Relaxed surfaces of La2PdO4 (I4/mmm)

Miller indices refer to the conventional cell with roughly a = 4.1 Å, c = 12.6 Å. A slab's termination, or an adsorbate's site, needn't be the most stable one. Unless it was free, the lattice is the bulk crystal's, which may come from another functional.

A (103) slab (12 La, 24 O and 6 Pd atoms), relaxed in RPBE:
42
Lattice="4.1252 0 0 0 17.8097 0 0 0 24.5396" pbc="T T F"
O 0 1.593 8.365
O 2.063 5.189 8.399
O 0 14.068 8.734
O 0 9.005 8.826
La 2.063 2.769 9.134
La 0 5.956 9.135
Pd 2.063 8.747 9.093
La 0 11.723 9.191
Pd 0 17.749 9.409
La 2.063 14.928 9.532
O 2.063 17.44 9.505
O 2.063 12.434 9.92
O 0 3.964 10.092
O 2.063 7.798 10.962
O 0 16.414 11.047
O 2.063 2.248 11.421
O 0 11.141 11.418
O 2.063 14.681 12.047
La 2.063 17.767 12.143
Pd 2.063 6.126 12.168
La 0 8.874 12.179
La 0 3.214 12.397
La 2.063 12.108 12.361
Pd 0 14.856 12.372
O 0 6.3 12.493
O 0 0.924 13.118
O 2.063 9.84 13.122
O 2.063 4.567 13.493
O 0 13.184 13.578
O 2.063 17.017 14.448
O 0 8.548 14.619
O 0 3.542 15.035
La 0 6.054 15.008
Pd 2.063 3.233 15.131
La 2.063 9.259 15.349
La 0 0.403 15.406
Pd 0 12.235 15.447
La 2.063 15.025 15.405
O 2.063 11.976 15.714
O 2.063 6.914 15.805
O 0 15.792 16.141
O 2.063 1.579 16.175

A (103) slab with H added as an adsorbate (1 H, 24 La, 48 O and 12 Pd atoms), relaxed in RPBE with the first 54 atoms held:
85
Lattice="8.2504 0 0 0 17.8097 0 0 0 24.5396" pbc="T T F"
O 0 1.593 7.115
O 4.125 1.593 7.115
O 2.063 5.189 7.149
O 6.188 5.189 7.149
O 0 14.068 7.484
O 4.125 14.068 7.484
O 0 9.005 7.576
O 4.125 9.005 7.576
Pd 2.063 8.747 7.843
Pd 6.188 8.747 7.843
La 2.063 2.769 7.884
La 6.188 2.769 7.884
La 0 5.956 7.885
La 4.125 5.956 7.885
La 0 11.723 7.941
La 4.125 11.723 7.941
Pd 0 17.749 8.159
Pd 4.125 17.749 8.159
La 2.063 14.928 8.282
La 6.188 14.928 8.282
O 2.063 17.44 8.255
O 6.188 17.44 8.255
O 2.063 12.434 8.67
O 6.188 12.434 8.67
O 0 3.964 8.842
O 4.125 3.964 8.842
O 2.063 7.798 9.712
O 6.188 7.798 9.712
O 0 16.414 9.797
O 4.125 16.414 9.797
O 2.063 2.248 10.171
O 6.188 2.248 10.171
O 0 11.141 10.168
O 4.125 11.141 10.168
O 2.063 14.681 10.797
O 6.188 14.681 10.797
Pd 2.063 6.126 10.918
Pd 6.188 6.126 10.918
La 0 8.874 10.929
La 4.125 8.874 10.929
La 2.063 17.767 10.893
La 6.188 17.767 10.893
La 0 3.214 11.147
La 4.125 3.214 11.147
La 2.063 12.108 11.111
La 6.188 12.108 11.111
Pd 0 14.856 11.122
Pd 4.125 14.856 11.122
O 0 6.3 11.243
O 4.125 6.3 11.243
O 0 0.924 11.868
O 4.125 0.924 11.868
O 2.063 9.84 11.872
O 6.188 9.84 11.872
O 2.063 4.492 12.216
O 6.188 4.563 12.254
O 4.129 13.202 12.36
O 8.246 13.202 12.36
O 6.188 17.009 13.197
O 2.063 17.101 13.267
O 4.13 8.542 13.369
O 8.246 8.542 13.369
La 4.139 6.051 13.748
La 8.237 6.051 13.748
O 0.001 3.548 13.805
O 4.124 3.548 13.805
Pd 2.063 3.247 13.883
Pd 6.188 3.206 13.892
La 4.214 0.326 14.124
La 8.162 0.326 14.124
La 2.063 9.246 14.1
La 6.188 9.267 14.101
La 6.188 14.903 14.061
La 2.063 15.005 14.056
Pd 0.016 12.201 14.228
Pd 4.109 12.201 14.228
O 2.063 6.895 14.549
O 2.063 11.933 14.51
O 6.188 11.997 14.487
O 6.188 6.916 14.571
O 4.146 15.734 14.807
O 8.23 15.734 14.807
O 6.188 1.519 14.94
O 2.063 1.644 15.239
H 2.063 2.062 16.116

A (103) slab with OH added as an adsorbate (1 H, 24 La, 49 O and 12 Pd atoms), relaxed in RPBE with the first 54 atoms held:
86
Lattice="8.2504 0 0 0 17.8097 0 0 0 24.5396" pbc="T T F"
O 0 1.593 7.115
O 4.125 1.593 7.115
O 2.063 5.189 7.149
O 6.188 5.189 7.149
O 0 14.068 7.484
O 4.125 14.068 7.484
O 0 9.005 7.576
O 4.125 9.005 7.576
Pd 2.063 8.747 7.843
Pd 6.188 8.747 7.843
La 2.063 2.769 7.884
La 6.188 2.769 7.884
La 0 5.956 7.885
La 4.125 5.956 7.885
La 0 11.723 7.941
La 4.125 11.723 7.941
Pd 0 17.749 8.159
Pd 4.125 17.749 8.159
La 2.063 14.928 8.282
La 6.188 14.928 8.282
O 2.063 17.44 8.255
O 6.188 17.44 8.255
O 2.063 12.434 8.67
O 6.188 12.434 8.67
O 0 3.964 8.842
O 4.125 3.964 8.842
O 2.063 7.798 9.712
O 6.188 7.798 9.712
O 0 16.414 9.797
O 4.125 16.414 9.797
O 2.063 2.248 10.171
O 6.188 2.248 10.171
O 0 11.141 10.168
O 4.125 11.141 10.168
O 2.063 14.681 10.797
O 6.188 14.681 10.797
Pd 2.063 6.126 10.918
Pd 6.188 6.126 10.918
La 0 8.874 10.929
La 4.125 8.874 10.929
La 2.063 17.767 10.893
La 6.188 17.767 10.893
La 0 3.214 11.147
La 4.125 3.214 11.147
La 2.063 12.108 11.111
La 6.188 12.108 11.111
Pd 0 14.856 11.122
Pd 4.125 14.856 11.122
O 0 6.3 11.243
O 4.125 6.3 11.243
O 0 0.924 11.868
O 4.125 0.924 11.868
O 2.063 9.84 11.872
O 6.188 9.84 11.872
O 2.027 4.566 12.24
O 4.208 13.151 12.208
O 6.222 4.577 12.252
O 7.744 13.538 12.676
O 2.043 17.047 13.186
O 6.205 17.037 13.196
O 0.003 8.435 13.278
O 4.145 8.54 13.406
O 0 3.485 13.779
O 4.126 3.57 13.762
La 8.242 6.021 13.752
La 4.153 6.1 13.78
O 1.988 12.544 13.757
Pd 2.079 3.235 13.876
Pd 6.173 3.231 13.88
La 2.007 9.188 14.118
La 6.264 9.258 14.129
Pd 8.188 12.154 14.092
Pd 4.125 12.303 14.053
La 4.122 0.349 14.151
La 0.002 0.429 14.16
La 2.021 15.041 14.21
La 6.257 15.033 14.175
O 6.093 11.9 14.439
O 2.06 6.896 14.567
O 6.21 6.881 14.589
O 2.091 1.608 14.935
O 6.16 1.603 14.934
O 4.115 15.808 14.878
O 8.244 15.895 14.99
O 0.219 10.558 15.456
H 0.126 10.958 16.335

A (103) slab with OH added as an adsorbate (1 H, 24 La, 49 O and 12 Pd atoms), relaxed in RPBE with the first 54 atoms held:
86
Lattice="8.2504 0 0 0 17.8097 0 0 0 24.5396" pbc="T T F"
O 0 1.593 7.115
O 4.125 1.593 7.115
O 2.063 5.189 7.149
O 6.188 5.189 7.149
O 0 14.068 7.484
O 4.125 14.068 7.484
O 0 9.005 7.576
O 4.125 9.005 7.576
Pd 2.063 8.747 7.843
Pd 6.188 8.747 7.843
La 2.063 2.769 7.884
La 6.188 2.769 7.884
La 0 5.956 7.885
La 4.125 5.956 7.885
La 0 11.723 7.941
La 4.125 11.723 7.941
Pd 0 17.749 8.159
Pd 4.125 17.749 8.159
La 2.063 14.928 8.282
La 6.188 14.928 8.282
O 2.063 17.44 8.255
O 6.188 17.44 8.255
O 2.063 12.434 8.67
O 6.188 12.434 8.67
O 0 3.964 8.842
O 4.125 3.964 8.842
O 2.063 7.798 9.712
O 6.188 7.798 9.712
O 0 16.414 9.797
O 4.125 16.414 9.797
O 2.063 2.248 10.171
O 6.188 2.248 10.171
O 0 11.141 10.168
O 4.125 11.141 10.168
O 2.063 14.681 10.797
O 6.188 14.681 10.797
Pd 2.063 6.126 10.918
Pd 6.188 6.126 10.918
La 0 8.874 10.929
La 4.125 8.874 10.929
La 2.063 17.767 10.893
La 6.188 17.767 10.893
La 0 3.214 11.147
La 4.125 3.214 11.147
La 2.063 12.108 11.111
La 6.188 12.108 11.111
Pd 0 14.856 11.122
Pd 4.125 14.856 11.122
O 0 6.3 11.243
O 4.125 6.3 11.243
O 0 0.924 11.868
O 4.125 0.924 11.868
O 2.063 9.84 11.872
O 6.188 9.84 11.872
O 2.026 4.566 12.24
O 6.225 4.566 12.24
O 4.125 13.164 12.231
O 0 13.234 12.407
O 2.05 17.015 13.192
O 6.2 17.015 13.192
O 0 8.458 13.283
O 4.125 8.563 13.413
O 0 3.492 13.785
O 4.125 3.569 13.77
La 0 6.038 13.755
La 4.125 6.119 13.784
Pd 2.076 3.227 13.872
Pd 6.174 3.227 13.872
La 0 0.405 14.147
La 4.125 0.354 14.148
La 1.994 9.255 14.133
La 6.256 9.255 14.133
Pd 0 12.125 14.13
Pd 4.125 12.318 14.066
La 2.033 14.999 14.145
La 6.217 14.999 14.145
O 2.09 12.108 14.332
O 6.16 12.108 14.332
O 2.051 6.903 14.574
O 6.2 6.903 14.574
O 2.083 1.578 14.914
O 6.167 1.578 14.914
O 0 15.785 14.91
O 4.125 15.756 14.855
O 0 10.508 15.515
H 0 10.92 16.392

A (103) slab (24 La, 48 O and 12 Pd atoms), relaxed in RPBE with the first 54 atoms held:
84
Lattice="8.2504 0 0 0 17.8097 0 0 0 24.5396" pbc="T T F"
O 0 1.593 7.115
O 4.125 1.593 7.115
O 2.063 5.189 7.149
O 6.188 5.189 7.149
O 0 14.068 7.484
O 4.125 14.068 7.484
O 0 9.005 7.576
O 4.125 9.005 7.576
Pd 2.063 8.747 7.843
Pd 6.188 8.747 7.843
La 2.063 2.769 7.884
La 6.188 2.769 7.884
La 0 5.956 7.885
La 4.125 5.956 7.885
La 0 11.723 7.941
La 4.125 11.723 7.941
Pd 0 17.749 8.159
Pd 4.125 17.749 8.159
La 2.063 14.928 8.282
La 6.188 14.928 8.282
O 2.063 17.44 8.255
O 6.188 17.44 8.255
O 2.063 12.434 8.67
O 6.188 12.434 8.67
O 0 3.964 8.842
O 4.125 3.964 8.842
O 2.063 7.798 9.712
O 6.188 7.798 9.712
O 0 16.414 9.797
O 4.125 16.414 9.797
O 2.063 2.248 10.171
O 6.188 2.248 10.171
O 0 11.141 10.168
O 4.125 11.141 10.168
O 2.063 14.681 10.797
O 6.188 14.681 10.797
Pd 2.063 6.126 10.918
Pd 6.188 6.126 10.918
La 0 8.874 10.929
La 4.125 8.874 10.929
La 2.063 17.767 10.893
La 6.188 17.767 10.893
La 0 3.214 11.147
La 4.125 3.214 11.147
La 2.063 12.108 11.111
La 6.188 12.108 11.111
Pd 0 14.856 11.122
Pd 4.125 14.856 11.122
O 0 6.3 11.243
O 4.125 6.3 11.243
O 0 0.924 11.868
O 4.125 0.924 11.868
O 2.063 9.84 11.872
O 6.188 9.84 11.872
O 2.063 4.57 12.245
O 6.187 4.57 12.245
O 0 13.182 12.323
O 4.125 13.182 12.323
O 2.063 17.018 13.198
O 6.188 17.018 13.198
O 0 8.548 13.37
O 4.125 8.548 13.37
O 0 3.538 13.781
O 4.125 3.539 13.782
La 0 6.054 13.755
La 4.125 6.054 13.756
Pd 2.063 3.232 13.881
Pd 6.188 3.232 13.881
La 2.063 9.259 14.099
La 6.188 9.259 14.099
La 0 0.407 14.157
La 4.125 0.407 14.157
Pd 0.001 12.242 14.194
Pd 4.126 12.242 14.195
La 2.063 15.03 14.162
La 6.188 15.03 14.162
O 2.063 11.989 14.462
O 6.188 11.989 14.463
O 2.063 6.917 14.555
O 6.188 6.917 14.554
O 2.063 1.579 14.927
O 6.188 1.579 14.927
O 0 15.798 14.895
O 4.125 15.798 14.895
